Relaxed point defects in InAl7Sb8 (C2)

Each is one defect in a periodic cell, named by the atoms that it adds and removes. Nearby atoms may have rearranged, and its site needn't be the most stable one. Unless it was free, the lattice is the bulk crystal's, which may come from another functional.

One interstitial H atom (Al42HIn6Sb48, charge +1), loosely relaxed in r2SCAN+rVV10:
97
Lattice="6.9271 9.2998 -0.002 6.9271 -9.2998 -0.002 -2.7636 0 -22.1981" pbc="T T T"
Sb 4.162 2.917 -22.197
Sb 4.164 9.078 -22.197
Sb 3.924 -3.535 -22.114
In 2.091 -1.474 -21.463
In 9.035 1.519 -21.46
In 2.088 4.634 -21.434
Sb -0.023 -3.143 -20.677
Sb -0.059 3.032 -20.661
Sb 6.854 -0.029 -20.587
Al 4.822 1.571 -20.01
Al 4.868 7.724 -20.019
Al 4.836 -4.765 -19.913
Sb 2.809 6.235 -19.264
Sb 2.744 -6.209 -19.23
Sb 2.795 0.057 -19.243
Al 7.627 -1.608 -18.585
Al 0.679 1.534 -18.593
Al 7.606 4.647 -18.606
Sb -1.393 -0.01 -17.96
Sb 5.534 3.11 -17.955
Sb 5.529 -3.111 -17.945
Al 3.462 -1.568 -17.236
Al 10.38 1.494 -17.224
Al 3.459 4.632 -17.235
Sb 1.378 -3.091 -16.566
Sb 8.289 -0.018 -16.554
Sb 1.376 3.106 -16.561
Al 6.215 -4.674 -15.881
Al -0.708 -1.561 -15.889
Al 6.217 1.539 -15.895
Sb 4.143 -6.213 -15.196
Sb 4.15 0.001 -15.195
Sb 4.152 6.198 -15.193
Al 2.07 -4.664 -14.517
Al 8.994 -1.577 -14.502
Al 2.069 1.537 -14.509
Sb 6.912 -3.108 -13.835
Sb -0.011 0.002 -13.841
Sb 6.918 3.101 -13.847
Al 4.841 -7.766 -13.14
Al 4.842 -1.564 -13.145
Al 4.843 4.635 -13.145
Sb 2.766 -3.102 -12.468
Sb 9.693 -0.005 -12.462
Sb 2.766 3.1 -12.461
Al 7.614 -4.665 -11.784
Al 0.689 -1.561 -11.791
Al 7.617 1.54 -11.795
Sb 5.54 -6.2 -11.098
Sb 5.544 0.006 -11.106
Sb 5.544 6.202 -11.105
Al 3.465 -4.66 -10.416
Al 10.397 -1.563 -10.412
Al 3.469 1.541 -10.412
Sb 8.32 -3.1 -9.738
Sb 1.394 0.001 -9.742
Sb 8.317 3.099 -9.744
Al 6.244 -7.764 -9.058
Al 6.243 -1.557 -9.064
Al 6.243 4.641 -9.061
Sb 4.171 -3.09 -8.371
Sb 11.097 0.004 -8.363
Sb 4.174 3.104 -8.362
Al 9.017 -4.664 -7.693
Al 2.091 -1.555 -7.691
Al 9.012 1.536 -7.697
Sb 6.942 -6.203 -7.007
Sb 6.933 -0.001 -7.005
Sb 6.942 6.205 -7.013
Al 4.871 -4.657 -6.332
Al 11.805 -1.552 -6.316
Al 4.869 1.548 -6.308
Sb 9.71 3.126 -5.666
Sb 9.723 -3.089 -5.648
Sb 2.79 0.013 -5.638
Al 7.619 -1.6 -4.984
Al 0.703 1.537 -4.956
Al 7.628 4.649 -4.964
Sb 5.554 -3.116 -4.247
Sb 12.489 0.001 -4.245
Sb 5.557 3.118 -4.245
Al 3.491 -1.559 -3.607
Al 10.399 1.544 -3.647
Al 3.463 4.642 -3.611
Sb 8.262 0.085 -3.015
Sb 8.32 -6.176 -2.926
Sb 8.336 6.241 -2.947
Al 6.192 -4.766 -2.254
Al 6.229 1.577 -2.177
Al 6.29 7.739 -2.205
Sb 11.222 -3.183 -1.557
Sb 4.231 -0.032 -1.563
Sb 11.1 2.998 -1.541
In 9.373 -1.233 -0.857
In 2.058 1.518 -0.724
In 8.99 4.649 -0.738
H 8.237 -2.851 -0.418

One interstitial H atom (Al42HIn6Sb48, charge -1), loosely relaxed in r2SCAN+rVV10:
97
Lattice="6.9271 9.2998 -0.002 6.9271 -9.2998 -0.002 -2.7636 0 -22.1981" pbc="T T T"
Sb 4.201 9.067 -22.184
In 9.05 1.516 -21.491
In 2.118 4.634 -21.468
In 1.993 -1.651 -21.406
Sb 6.87 -0.026 -20.666
Sb -0.049 3.066 -20.671
Sb 0.012 -3.349 -20.417
Al 4.849 1.575 -20.066
Al 4.865 -4.639 -20.045
Al 4.942 7.65 -20.036
Sb 2.848 -6.174 -19.312
Sb 2.791 0.088 -19.332
Sb 2.791 6.271 -19.284
Al 7.615 -1.538 -18.611
Al 0.685 1.548 -18.615
Al 7.788 4.342 -18.061
Sb 5.527 -3.072 -17.976
Sb -1.391 -0.004 -18.004
Sb 5.468 3.072 -17.945
Al 3.499 -1.456 -17.295
Al 10.424 1.543 -17.292
Al 3.446 4.668 -17.262
Sb 1.37 -2.834 -16.589
Sb 8.298 0.06 -16.583
Sb 1.37 3.135 -16.578
H 8.316 3.56 -16.561
Al 6.219 -4.627 -15.905
Al -0.76 -1.461 -15.881
Al 6.165 1.535 -15.875
Sb 4.202 -6.222 -15.225
Sb 4.129 -0.005 -15.165
Sb 4.137 6.231 -15.203
Al 1.917 -4.875 -14.987
Al 8.98 -1.523 -14.54
Al 2.057 1.562 -14.528
Sb 6.904 -3.065 -13.846
Sb -0.022 0.04 -13.808
Sb 6.844 3.096 -13.831
Al 4.837 -7.723 -13.124
Al 4.751 -1.622 -13.135
Al 4.814 4.673 -13.139
Sb 2.693 -3.254 -12.656
Sb 9.683 0.025 -12.47
Sb 2.75 3.117 -12.462
Al 7.599 -4.639 -11.799
Al 0.75 -1.607 -11.834
Al 7.588 1.55 -11.792
Sb 5.521 -6.16 -11.078
Sb 5.514 -0.01 -11.121
Sb 5.547 6.232 -11.099
Al 3.419 -4.608 -10.478
Al 10.391 -1.536 -10.417
Al 3.458 1.546 -10.413
Sb 1.39 -0.018 -9.757
Sb 8.317 -3.085 -9.738
Sb 8.311 3.107 -9.738
Al 6.249 -7.756 -9.068
Al 6.228 -1.547 -9.061
Al 6.238 4.655 -9.056
Sb 4.153 -3.094 -8.384
Sb 11.098 0.016 -8.355
Sb 4.169 3.11 -8.36
Al 9.017 -4.646 -7.684
Al 2.09 -1.546 -7.678
Al 9.012 1.555 -7.682
Sb 6.944 -6.197 -7.008
Sb 6.938 0.006 -7.005
Sb 6.944 6.202 -6.987
Al 4.869 -4.645 -6.322
Al 11.802 -1.546 -6.299
Al 4.873 1.557 -6.3
Sb 9.72 -3.084 -5.629
Sb 2.794 0.021 -5.626
Sb 9.72 3.118 -5.633
Al 7.631 -1.554 -4.947
Al 0.708 1.552 -4.942
Al 7.639 4.643 -4.924
Sb 5.569 -3.101 -4.242
Sb 12.498 0.008 -4.231
Sb 5.567 3.097 -4.223
Al 3.491 -1.553 -3.582
Al 10.416 1.55 -3.588
Al 3.49 4.644 -3.579
Sb 8.326 -6.158 -2.922
Sb 8.32 0.049 -2.933
Sb 8.336 6.24 -2.908
Al 6.26 -4.67 -2.178
Al 6.247 1.518 -2.164
Al 6.268 7.733 -2.177
Sb 11.16 -3.134 -1.538
Sb 4.241 -0.086 -1.502
Sb 11.158 3.063 -1.543
In 8.993 -1.557 -0.727
In 2.086 1.519 -0.728
In 9.061 4.714 -0.645
Sb 6.911 -3.271 -0.01
Sb 6.967 2.945 -0.043

One interstitial H atom (Al42HIn6Sb48, atomic moments summing to 0.4 μB), loosely relaxed in r2SCAN+rVV10:
97
Lattice="6.9271 9.2998 -0.002 6.9271 -9.2998 -0.002 -2.7636 0 -22.1981" pbc="T T T"
Sb 3.712 -3.696 -22.025
In 9.049 1.538 -21.473
In 2.1 4.635 -21.466
In 2.046 -1.544 -21.443
Sb -0.043 3.032 -20.658
Sb -0.098 -3.144 -20.648
Sb 6.887 -0.021 -20.63
Al 4.845 1.541 -20.025
Al 4.816 7.728 -20.004
Al 4.848 -4.764 -19.915
Sb 2.795 0.043 -19.264
Sb 2.764 6.236 -19.264
Sb 2.764 -6.222 -19.215
Al 7.601 -1.574 -18.606
Al 0.686 1.524 -18.6
Al 7.612 4.63 -18.62
Sb -1.402 -0.006 -17.955
Sb 5.526 3.104 -17.968
Sb 5.527 -3.105 -17.948
Al 3.455 -1.567 -17.25
Al 10.364 1.485 -17.207
Al 3.455 4.636 -17.249
Sb 1.373 -3.096 -16.576
Sb 1.374 3.106 -16.565
Sb 8.279 -0.027 -16.541
Al 6.214 -4.667 -15.887
Al -0.711 -1.564 -15.897
Al 6.209 1.54 -15.905
Sb 4.147 -6.211 -15.192
Sb 4.146 -0.003 -15.2
Sb 4.147 6.196 -15.197
Al 2.072 -4.66 -14.527
Al 8.986 -1.585 -14.499
Al 2.067 1.536 -14.517
Sb 6.919 3.102 -13.857
Sb 6.91 -3.119 -13.824
Sb -0.01 -0.004 -13.842
Al 4.842 -1.563 -13.151
Al 4.844 4.635 -13.15
Al 4.844 -7.767 -13.142
Sb 2.768 -3.104 -12.47
Sb 9.696 -0.01 -12.464
Sb 2.77 3.093 -12.464
Al 7.619 -4.671 -11.776
Al 0.694 -1.56 -11.789
Al 7.623 1.546 -11.805
Sb 5.547 -6.208 -11.091
Sb 5.55 0.01 -11.116
Sb 5.548 6.2 -11.106
Al 3.477 -4.656 -10.416
Al 10.402 -1.562 -10.41
Al 3.476 1.542 -10.409
Sb 8.328 3.1 -9.751
Sb 8.329 -3.105 -9.732
Sb 1.402 -0.002 -9.734
Al 6.257 -1.546 -9.072
Al 6.256 4.642 -9.059
Al 6.253 -7.764 -9.045
Sb 4.19 -3.083 -8.376
Sb 11.108 -0.003 -8.358
Sb 4.186 3.105 -8.36
Al 9.033 -4.659 -7.679
Al 2.107 -1.556 -7.681
Al 9.029 1.545 -7.698
Sb 6.96 -6.202 -6.998
Sb 6.951 0.004 -7.015
Sb 6.957 6.201 -7.01
Al 4.899 -4.635 -6.327
Al 11.82 -1.556 -6.306
Al 4.889 1.549 -6.304
Sb 9.737 3.147 -5.685
Sb 9.734 -3.086 -5.635
Sb 2.813 0.009 -5.631
Al 7.641 -1.568 -4.973
Al 7.648 4.647 -4.956
Al 0.727 1.536 -4.944
Sb 5.588 -3.106 -4.238
Sb 12.513 -0.002 -4.244
Sb 5.575 3.112 -4.241
Al 10.42 1.548 -3.675
Al 3.513 -1.566 -3.595
Al 3.493 4.646 -3.593
Sb 8.317 0.106 -3.03
Sb 8.341 -6.169 -2.922
Sb 8.354 6.238 -2.938
Al 6.211 -4.758 -2.232
Al 6.265 1.552 -2.187
Al 6.297 7.728 -2.195
Sb 11.221 -3.155 -1.56
Sb 11.115 2.989 -1.576
Sb 4.263 -0.051 -1.547
In 9.235 -1.342 -0.85
In 2.087 1.51 -0.725
In 9.015 4.633 -0.732
H 7.879 -2.515 -0.449
Sb 6.937 2.907 -0.004
Sb 6.94 9.087 0
